Relaxed structures from a DFT study of Ti on Si's site at the Si core of the Frank partial of vacancy type in SiC (P63mc)

They can include metastable forms and reference structures, such as a clean host or a free molecule. Learned potentials proposed many of the starting structures, and made any amorphous part.

The defect in the dipole's cell (C360Si359Ti, charge +2), relaxed in r2SCAN:
720
Lattice="15.9459 -19.0004 0.0069 16.0182 19.0004 0.1043 0 0 12.3107" pbc="T T T"
C 17.711 -11.627 0.038
C 15.94 -9.071 0.035
C 14.211 -6.493 0.034
Si 5.337 2.977 0.03
C 5.356 4.903 0.044
Si 21.26 -10.874 0.061
C 21.256 -8.992 0.061
Si 19.476 -8.429 0.055
Si 24.802 -8.042 0.068
C 19.489 -6.545 0.068
Si 15.996 -5.933 0.057
Si 21.243 -5.865 0.074
C 16.05 -4.063 0.084
C 21.26 -4.001 0.089
Si 12.585 -3.356 0.067
Si 17.812 -3.439 0.096
C 17.89 -1.566 0.132
C 12.737 -1.529 0.138
Si 16.156 -0.938 0.132
Si 21.353 -0.915 0.143
C 8.962 2.834 0.112
C 14.288 3.403 0.134
C 19.485 3.424 0.143
Si 10.732 3.737 0.127
Si 21.24 3.998 0.142
Si 16.03 4.056 0.132
C 10.679 5.591 0.105
Si 7.106 5.753 0.078
C 16.005 5.928 0.112
C 21.268 5.858 0.104
Si 12.456 6.37 0.107
Si 17.767 6.574 0.109
C 7.123 7.652 0.072
C 12.466 8.245 0.092
C 17.768 8.467 0.09
Si 10.66 8.678 0.085
Si 15.992 9.078 0.089
C 10.665 10.556 0.069
Si 11.041 -0.901 0.166
C 11.054 0.893 0.201
C 16.131 0.927 0.16
Si 14.399 1.545 0.159
Si 19.526 1.553 0.207
C 21.25 0.912 0.3
Si 9.253 1 0.273
C 8.039 -3.353 1.34
C 25.264 0.458 1.336
Si 7.996 -5.252 1.433
C 16.755 -16.743 1.525
C 13.221 -14.034 1.523
Si 15.015 -13.481 1.542
C 9.725 -11.091 1.523
Si 13.282 -10.821 1.545
C 7.948 -8.387 1.494
Si 11.523 -8.157 1.531
C 11.54 -6.278 1.535
C 6.181 -5.665 1.483
C 2.636 -2.888 1.479
Si 4.462 -2.293 1.465
Si 24.23 -1.105 1.531
C 4.411 -0.327 1.516
Si 0.753 0.333 1.502
Si 27.19 0.523 1.504
Si 2.617 2.905 1.54
C 18.597 -14.182 1.565
Si 20.378 -13.485 1.587
C 15.037 -11.566 1.558
C 20.393 -11.572 1.595
Si 18.598 -10.982 1.582
C 18.601 -9.09 1.589
C 13.272 -8.932 1.553
C 23.927 -8.751 1.607
Si 16.833 -8.453 1.579
Si 22.122 -8.302 1.603
C 16.855 -6.567 1.595
C 22.125 -6.437 1.61
Si 18.62 -5.936 1.609
Si 13.359 -5.844 1.573
Si 23.873 -5.711 1.603
C 18.659 -4.065 1.631
C 13.425 -3.995 1.606
C 23.852 -3.891 1.597
Si 15.208 -3.425 1.626
Si 20.407 -3.405 1.636
Si 9.86 -3.054 1.556
Si 25.504 -2.977 1.595
C 29.124 -2.959 1.596
C 30.891 -0.307 1.593
Si 6.139 0.412 1.575
C 6.288 2.355 1.567
C 27.352 2.525 1.579
Si 29.169 3.03 1.605
Si 8.025 3.31 1.639
Si 23.868 3.81 1.576
C 8.016 5.207 1.625
C 23.923 5.655 1.592
C 13.365 5.833 1.649
Si 25.743 6.016 1.615
Si 9.773 6.093 1.639
Si 15.123 6.534 1.648
Si 20.409 6.514 1.64
C 9.795 7.972 1.626
Si 7.982 8.375 1.611
C 15.122 8.42 1.631
C 20.415 8.398 1.621
Si 23.99 8.724 1.607
Si 13.329 8.937 1.628
Si 18.655 9.082 1.625
C 13.322 10.835 1.612
C 18.647 10.985 1.611
Si 11.514 11.294 1.606
Si 22.208 11.417 1.604
Si 16.862 11.634 1.61
C 11.502 13.208 1.596
C 16.851 13.559 1.598
Si 13.226 14.075 1.597
Si 18.646 14.18 1.594
Si 14.973 16.749 1.588
C 15.306 -1.56 1.668
C 20.497 -1.545 1.677
C 10.019 -1.219 1.723
Si 13.587 -0.927 1.678
Si 18.742 -0.937 1.678
C 13.576 0.916 1.702
C 18.692 0.928 1.735
Si 11.842 1.492 1.728
Si 16.96 1.562 1.704
C 11.67 3.304 1.673
C 16.89 3.438 1.675
C 22.085 3.363 1.681
Si 13.409 3.984 1.669
Si 18.636 4.059 1.677
C 18.635 5.935 1.651
C 8.82 -0.167 1.855
Si 22.164 1.516 1.86
C 7.453 -0.675 2.171
Si 7.222 -2.538 2.824
Si 24.478 1.275 2.825
C 14.022 -16.689 3.04
Si 8.857 -7.863 3.03
C 8.855 -5.967 2.994
Si 5.33 -4.94 3.02
C 5.372 -2.966 2.991
C 1.683 -0.314 3.042
Si 15.843 -16.087 3.063
C 15.897 -14.165 3.082
Si 17.689 -13.538 3.101
Si 12.369 -13.296 3.062
C 17.711 -11.627 3.115
C 12.379 -11.384 3.079
Si 15.935 -10.963 3.102
Si 21.26 -10.874 3.138
Si 10.634 -10.571 3.063
C 15.94 -9.072 3.112
C 21.256 -8.993 3.138
C 10.607 -8.682 3.065
Si 14.185 -8.37 3.098
Si 19.476 -8.429 3.133
Si 24.802 -8.043 3.146
C 14.212 -6.494 3.112
C 19.49 -6.545 3.146
C 24.806 -6.174 3.141
Si 15.996 -5.933 3.134
Si 10.686 -5.596 3.07
Si 26.526 -5.272 3.14
C 10.745 -3.732 3.099
Si 12.585 -3.356 3.145
Si 23 -3.317 3.135
C 26.498 -3.342 3.134
Si 28.162 -2.344 3.118
C 23.163 -1.421 3.105
C 28.056 -0.271 3.076
Si 3.483 0.337 3.06
Si 29.944 0.357 3.115
C 3.546 2.264 3.081
Si 5.337 2.978 3.108
C 24.686 3.094 3.093
Si 26.531 3.327 3.126
C 5.356 4.903 3.122
C 26.59 5.25 3.149
Si 23.066 6.334 3.14
C 7.123 7.652 3.15
C 23.072 8.208 3.144
C 10.665 10.556 3.147
C 21.308 10.855 3.145
Si 14.179 11.546 3.149
Si 19.545 11.593 3.147
C 14.156 13.484 3.137
C 19.543 13.522 3.134
Si 15.934 14.185 3.136
C 15.908 16.116 3.127
Si 17.723 16.754 3.127
Si 21.244 -5.864 3.151
C 16.05 -4.063 3.162
C 21.263 -4 3.167
Si 17.812 -3.439 3.174
C 17.889 -1.566 3.211
C 12.737 -1.529 3.216
Si 11.041 -0.9 3.244
Si 16.155 -0.939 3.211
Si 21.367 -0.912 3.218
C 16.129 0.927 3.24
Si 14.398 1.544 3.238
C 8.962 2.834 3.19
C 14.288 3.403 3.212
C 19.486 3.424 3.219
Si 10.732 3.737 3.205
Si 21.242 3.994 3.215
Si 16.03 4.056 3.21
C 10.679 5.591 3.183
Si 7.106 5.753 3.156
C 16.005 5.928 3.19
C 21.268 5.856 3.18
Si 12.456 6.369 3.185
Si 17.767 6.574 3.186
C 12.466 8.245 3.17
C 17.767 8.467 3.167
Si 10.66 8.677 3.163
Si 21.32 8.961 3.156
Si 15.992 9.077 3.167
C 15.979 10.981 3.152
C 11.055 0.894 3.279
Si 19.542 1.553 3.281
C 21.279 0.918 3.365
Si 9.253 1 3.351
C 8.04 -3.353 4.418
C 25.255 0.463 4.42
Si 7.996 -5.252 4.51
Si 4.463 -2.293 4.543
C 16.753 -16.743 4.603
C 18.596 -14.182 4.642
C 13.22 -14.035 4.601
Si 15.014 -13.481 4.62
C 15.037 -11.567 4.636
C 9.726 -11.098 4.598
Si 13.281 -10.824 4.622
C 13.272 -8.934 4.63
C 7.949 -8.388 4.571
Si 11.523 -8.157 4.608
C 11.54 -6.277 4.613
C 6.181 -5.666 4.561
Si 9.86 -3.054 4.633
C 2.637 -2.888 4.556
Si 24.233 -1.105 4.613
C 4.412 -0.327 4.595
Si 0.747 0.333 4.576
Si 27.175 0.534 4.578
C 6.288 2.355 4.645
Si 2.617 2.905 4.618
Si 20.378 -13.485 4.664
C 20.393 -11.573 4.673
Si 18.598 -10.982 4.659
C 18.601 -9.09 4.666
C 23.927 -8.752 4.684
Si 16.833 -8.454 4.657
Si 22.122 -8.303 4.681
C 16.855 -6.567 4.672
C 22.125 -6.437 4.688
Si 18.621 -5.935 4.686
Si 13.359 -5.844 4.65
Si 23.873 -5.712 4.68
C 18.66 -4.064 4.708
C 13.425 -3.995 4.683
C 23.852 -3.893 4.675
Si 15.208 -3.425 4.703
Si 20.409 -3.404 4.712
Si 25.504 -2.978 4.675
C 29.113 -2.939 4.663
C 15.305 -1.56 4.746
C 30.874 -0.305 4.664
Si 6.139 0.412 4.656
C 27.351 2.523 4.66
Si 29.168 3.03 4.684
Si 8.025 3.31 4.717
Si 23.867 3.804 4.653
Si 13.409 3.984 4.747
C 8.016 5.207 4.703
C 23.923 5.651 4.667
C 13.365 5.832 4.727
C 18.635 5.935 4.728
Si 25.744 6.004 4.688
Si 9.773 6.093 4.717
Si 15.123 6.534 4.726
Si 20.409 6.514 4.716
C 9.795 7.972 4.704
Si 7.982 8.375 4.689
C 15.122 8.419 4.709
C 20.415 8.398 4.698
Si 23.991 8.722 4.684
Si 13.329 8.936 4.706
Si 18.655 9.082 4.702
C 13.321 10.834 4.689
C 18.647 10.984 4.689
Si 11.514 11.293 4.683
Si 22.208 11.416 4.682
Si 16.863 11.634 4.688
C 11.501 13.208 4.673
C 16.852 13.559 4.675
Si 13.222 14.08 4.67
Si 18.647 14.179 4.672
Si 14.968 16.753 4.662
C 20.502 -1.543 4.75
C 10.019 -1.219 4.8
Si 13.587 -0.928 4.756
Si 18.746 -0.937 4.753
C 13.576 0.916 4.781
C 18.7 0.928 4.808
Si 11.842 1.492 4.806
Si 16.965 1.562 4.779
C 11.67 3.304 4.75
C 16.891 3.438 4.751
C 22.082 3.365 4.759
Si 18.637 4.058 4.753
C 8.821 -0.167 4.932
Si 22.163 1.519 4.944
C 7.454 -0.675 5.248
Si 7.222 -2.538 5.902
Si 24.466 1.278 5.899
C 14.02 -16.689 6.119
Si 15.842 -16.087 6.141
Si 12.369 -13.296 6.141
Si 10.634 -10.571 6.139
C 10.607 -8.682 6.141
Si 8.857 -7.863 6.107
C 8.855 -5.967 6.071
Si 10.686 -5.596 6.147
Si 5.33 -4.94 6.098
C 5.373 -2.966 6.068
C 1.679 -0.314 6.116
C 28.048 -0.27 6.14
Si 3.481 0.337 6.137
C 15.896 -14.165 6.159
Si 17.689 -13.539 6.179
C 17.71 -11.627 6.193
C 12.379 -11.384 6.157
Si 15.935 -10.964 6.18
Si 21.26 -10.874 6.216
C 15.94 -9.072 6.19
C 21.256 -8.993 6.216
Si 14.184 -8.37 6.175
Si 19.476 -8.429 6.21
Si 24.802 -8.044 6.223
C 14.212 -6.494 6.189
C 19.49 -6.545 6.223
C 24.806 -6.176 6.217
Si 15.996 -5.933 6.212
Si 21.244 -5.865 6.229
Si 26.526 -5.273 6.218
C 16.05 -4.063 6.239
C 21.262 -4 6.244
C 10.745 -3.732 6.177
Si 12.585 -3.356 6.222
Si 22.999 -3.319 6.211
C 26.498 -3.344 6.212
Si 28.159 -2.343 6.196
C 23.16 -1.423 6.181
Si 29.937 0.357 6.193
C 3.545 2.263 6.159
Si 5.337 2.978 6.186
C 24.684 3.096 6.172
Si 26.528 3.327 6.205
C 5.356 4.903 6.199
C 26.589 5.25 6.226
Si 7.106 5.753 6.234
Si 23.065 6.336 6.214
C 7.123 7.652 6.227
C 12.466 8.245 6.248
C 23.072 8.209 6.22
C 17.768 8.467 6.245
Si 10.66 8.677 6.241
Si 21.32 8.96 6.233
Si 15.992 9.077 6.245
C 10.665 10.555 6.224
C 21.308 10.854 6.223
C 15.978 10.981 6.229
Si 14.178 11.546 6.224
Si 19.545 11.593 6.225
C 14.155 13.485 6.209
C 19.543 13.522 6.212
Si 15.933 14.185 6.211
C 15.906 16.117 6.201
Si 17.721 16.754 6.203
Si 17.812 -3.438 6.251
C 17.891 -1.565 6.286
C 12.736 -1.529 6.294
Si 11.041 -0.901 6.322
Si 16.156 -0.938 6.287
Si 21.366 -0.913 6.295
C 16.134 0.927 6.317
Si 14.4 1.544 6.316
C 8.962 2.834 6.268
C 14.289 3.403 6.289
C 19.485 3.425 6.296
Si 10.732 3.737 6.283
Si 21.238 3.999 6.291
Si 16.031 4.055 6.288
C 10.679 5.59 6.261
C 16.006 5.928 6.268
C 21.267 5.859 6.256
Si 12.456 6.369 6.263
Si 17.768 6.574 6.264
C 11.054 0.893 6.357
C 21.274 0.918 6.443
Si 9.252 1 6.428
Si 19.54 1.554 6.357
C 8.039 -3.353 7.495
C 25.244 0.46 7.491
C 7.948 -8.387 7.648
C 6.181 -5.666 7.638
Si 7.996 -5.252 7.588
C 2.636 -2.888 7.633
Si 4.462 -2.293 7.62
C 16.752 -16.744 7.681
C 18.596 -14.182 7.719
C 13.218 -14.036 7.68
Si 15.013 -13.481 7.698
Si 20.378 -13.485 7.742
C 15.036 -11.566 7.714
C 9.725 -11.092 7.673
Si 18.598 -10.983 7.736
Si 13.281 -10.822 7.699
C 18.601 -9.09 7.744
C 13.272 -8.933 7.707
Si 16.833 -8.453 7.734
Si 11.523 -8.157 7.686
C 16.855 -6.567 7.75
C 11.54 -6.278 7.69
Si 13.359 -5.844 7.727
C 23.853 -3.898 7.75
Si 9.86 -3.054 7.711
C 29.119 -2.956 7.733
Si 24.226 -1.11 7.69
C 4.41 -0.327 7.672
C 30.877 -0.306 7.738
Si 0.747 0.333 7.652
Si 6.138 0.412 7.733
Si 27.164 0.527 7.652
C 6.288 2.355 7.723
C 27.346 2.523 7.742
Si 2.616 2.905 7.696
Si 23.861 3.814 7.726
C 23.921 5.658 7.742
Si 13.224 14.076 7.744
Si 18.646 14.18 7.749
Si 14.968 16.75 7.737
C 20.393 -11.572 7.75
C 23.927 -8.751 7.762
Si 22.122 -8.303 7.758
C 22.125 -6.439 7.766
Si 18.62 -5.936 7.764
Si 23.873 -5.716 7.756
C 18.66 -4.064 7.785
C 13.425 -3.995 7.761
Si 15.208 -3.425 7.781
Si 20.408 -3.404 7.79
Si 25.503 -2.98 7.753
C 15.306 -1.56 7.822
C 20.499 -1.543 7.827
Si 13.587 -0.928 7.833
Si 18.745 -0.937 7.831
Si 29.165 3.029 7.764
Si 8.025 3.31 7.795
C 11.67 3.304 7.828
C 16.892 3.438 7.83
C 22.077 3.373 7.833
Si 13.41 3.984 7.825
Si 18.638 4.058 7.832
C 8.016 5.207 7.78
C 13.365 5.832 7.805
C 18.636 5.935 7.806
Si 25.742 6.014 7.762
Si 9.773 6.093 7.795
Si 15.124 6.534 7.803
Si 20.41 6.514 7.794
C 9.795 7.972 7.781
Si 7.982 8.375 7.767
C 15.122 8.42 7.787
C 20.416 8.398 7.776
Si 23.99 8.724 7.76
Si 13.329 8.937 7.783
Si 18.655 9.082 7.78
C 13.322 10.835 7.766
C 18.647 10.985 7.767
Si 11.513 11.293 7.761
Si 22.208 11.416 7.759
Si 16.862 11.634 7.765
C 11.501 13.207 7.751
C 16.85 13.559 7.752
C 10.018 -1.219 7.878
C 13.576 0.916 7.857
C 18.704 0.929 7.889
Si 11.842 1.492 7.883
Si 16.967 1.562 7.859
C 8.82 -0.167 8.01
Si 22.157 1.528 8.013
C 7.452 -0.675 8.326
Si 24.432 1.298 8.936
Si 7.222 -2.538 8.98
C 8.855 -5.967 9.149
C 5.372 -2.966 9.146
C 14.016 -16.691 9.199
Si 15.84 -16.088 9.219
C 15.897 -14.165 9.237
Si 12.369 -13.29 9.218
C 12.38 -11.38 9.235
Si 10.634 -10.571 9.217
C 10.607 -8.682 9.219
Si 8.857 -7.863 9.185
Si 10.685 -5.596 9.225
Si 5.329 -4.94 9.175
C 23.144 -1.447 9.247
C 1.678 -0.314 9.193
C 28.081 -0.339 9.176
Si 3.48 0.337 9.214
C 3.545 2.263 9.236
C 24.678 3.108 9.24
Si 17.689 -13.539 9.256
C 17.711 -11.627 9.27
Si 15.936 -10.962 9.257
Si 21.26 -10.874 9.294
C 15.94 -9.071 9.267
C 21.256 -8.993 9.294
Si 14.185 -8.369 9.252
Si 19.476 -8.43 9.288
Si 24.802 -8.043 9.302
C 14.211 -6.493 9.267
C 19.489 -6.546 9.301
C 24.806 -6.173 9.297
Si 15.996 -5.933 9.289
Si 21.242 -5.867 9.306
Si 26.526 -5.272 9.296
C 16.05 -4.063 9.317
C 21.259 -4.005 9.321
C 10.745 -3.732 9.254
Si 12.585 -3.357 9.3
Si 17.812 -3.439 9.328
Si 22.995 -3.329 9.284
C 26.5 -3.342 9.29
Si 28.171 -2.356 9.265
Si 29.939 0.348 9.273
C 8.962 2.834 9.345
Si 5.337 2.978 9.264
Si 26.519 3.355 9.279
C 5.356 4.903 9.277
C 26.585 5.269 9.297
C 10.679 5.591 9.338
Si 7.106 5.753 9.311
C 16.006 5.928 9.345
C 21.268 5.859 9.336
Si 23.067 6.336 9.294
Si 12.456 6.37 9.341
Si 17.768 6.574 9.341
C 7.123 7.652 9.305
C 12.466 8.245 9.325
C 23.073 8.21 9.299
C 17.768 8.467 9.323
Si 10.66 8.677 9.318
Si 21.32 8.961 9.311
Si 15.992 9.078 9.322
C 10.665 10.556 9.302
C 21.308 10.855 9.301
C 15.978 10.981 9.307
Si 14.178 11.547 9.303
Si 19.545 11.593 9.303
C 14.154 13.487 9.288
C 19.543 13.522 9.289
Si 15.933 14.185 9.289
C 15.906 16.117 9.278
Si 17.721 16.754 9.281
C 17.89 -1.566 9.364
C 12.737 -1.529 9.371
Si 11.041 -0.901 9.399
Si 16.155 -0.939 9.365
Si 21.363 -0.916 9.372
C 11.054 0.893 9.434
C 16.131 0.927 9.393
Si 14.399 1.544 9.392
Si 19.548 1.554 9.44
C 14.289 3.403 9.367
C 19.487 3.424 9.376
Si 10.732 3.737 9.36
Si 21.24 3.999 9.37
Si 16.031 4.056 9.365
C 21.294 0.919 9.531
Si 9.252 1 9.506
C 25.069 0.486 10.525
C 8.039 -3.353 10.573
C 7.948 -8.387 10.726
C 6.18 -5.665 10.716
Si 7.996 -5.252 10.666
C 2.636 -2.888 10.711
Si 4.461 -2.293 10.698
C 4.41 -0.327 10.749
Si 0.747 0.331 10.731
C 16.753 -16.745 10.758
C 18.596 -14.182 10.797
C 13.229 -14.021 10.757
Si 15.019 -13.475 10.776
Si 20.377 -13.485 10.819
C 15.04 -11.561 10.792
C 20.393 -11.572 10.828
C 9.725 -11.092 10.753
Si 18.598 -10.983 10.814
Si 13.283 -10.82 10.777
C 18.6 -9.09 10.822
C 13.272 -8.931 10.785
C 23.927 -8.751 10.84
Si 16.833 -8.453 10.812
Si 22.123 -8.302 10.836
Si 11.523 -8.157 10.763
C 16.855 -6.567 10.827
C 22.126 -6.436 10.844
C 11.54 -6.277 10.768
Si 18.62 -5.936 10.841
Si 13.359 -5.844 10.805
Si 23.874 -5.709 10.837
C 13.425 -3.995 10.838
C 23.854 -3.887 10.831
Si 9.86 -3.054 10.789
Si 25.509 -2.968 10.831
C 29.118 -2.948 10.818
Si 24.183 -1.115 10.759
C 30.879 -0.311 10.818
Si 6.138 0.412 10.808
Ti 27.114 0.535 10.757
C 6.288 2.355 10.8
C 27.339 2.634 10.822
Si 2.616 2.905 10.774
Si 29.166 3.043 10.841
Si 23.868 3.809 10.807
C 23.923 5.655 10.823
Si 25.743 6.014 10.844
Si 7.982 8.375 10.845
Si 23.99 8.724 10.839
C 13.322 10.835 10.845
C 18.647 10.985 10.844
Si 11.514 11.294 10.839
Si 22.208 11.417 10.837
Si 16.862 11.634 10.843
C 11.502 13.208 10.828
C 16.85 13.559 10.83
Si 13.224 14.079 10.825
Si 18.646 14.18 10.827
Si 14.97 16.748 10.816
C 18.659 -4.065 10.863
Si 15.208 -3.425 10.858
Si 20.407 -3.406 10.867
C 15.306 -1.56 10.9
C 20.498 -1.545 10.904
Si 13.587 -0.928 10.911
Si 18.743 -0.937 10.908
C 13.576 0.916 10.935
Si 16.963 1.562 10.933
Si 8.025 3.31 10.872
C 11.67 3.304 10.906
C 16.891 3.438 10.907
C 22.082 3.368 10.918
Si 13.409 3.984 10.902
Si 18.637 4.059 10.91
C 8.016 5.207 10.858
C 13.365 5.833 10.882
C 18.635 5.935 10.884
Si 9.773 6.093 10.872
Si 15.123 6.534 10.881
Si 20.41 6.515 10.873
C 9.795 7.972 10.859
C 15.122 8.42 10.864
C 20.416 8.398 10.854
Si 13.329 8.937 10.861
Si 18.655 9.082 10.858
C 10.018 -1.219 10.956
C 18.697 0.928 10.962
Si 11.842 1.492 10.961
C 8.82 -0.167 11.089
Si 22.14 1.531 11.132
C 7.452 -0.675 11.405
Si 7.222 -2.538 12.057
Si 24.434 1.3 12.094
C 8.855 -5.967 12.227
C 5.372 -2.966 12.223
C 14.018 -16.695 12.273
Si 15.841 -16.089 12.296
C 15.898 -14.165 12.315
Si 17.689 -13.539 12.335
Si 12.372 -13.287 12.297
C 12.382 -11.377 12.312
Si 15.936 -10.962 12.336
Si 10.634 -10.57 12.296
C 10.607 -8.682 12.297
Si 14.185 -8.369 12.331
Si 8.857 -7.863 12.263
Si 10.685 -5.596 12.303
Si 5.329 -4.94 12.253
C 10.745 -3.732 12.332
C 23.146 -1.422 12.341
C 1.68 -0.314 12.272
Si 3.481 0.337 12.292
C 3.545 2.264 12.314
C 24.692 3.113 12.328
C 24.806 -6.172 12.375
Si 26.528 -5.27 12.373
Si 22.995 -3.318 12.369
C 26.504 -3.34 12.369
Si 28.18 -2.353 12.368
C 28.119 -0.351 12.368
Si 29.95 0.338 12.357
Si 26.529 3.364 12.365
C 26.59 5.275 12.392
Si 23.067 6.335 12.373
C 23.073 8.209 12.377
Si 21.32 8.961 12.389
C 21.308 10.855 12.378
C 15.978 10.981 12.385
Si 14.178 11.547 12.381
Si 19.545 11.593 12.38
C 14.155 13.487 12.368
C 19.543 13.522 12.367
Si 15.933 14.185 12.368
C 15.907 16.116 12.358
Si 17.722 16.754 12.359
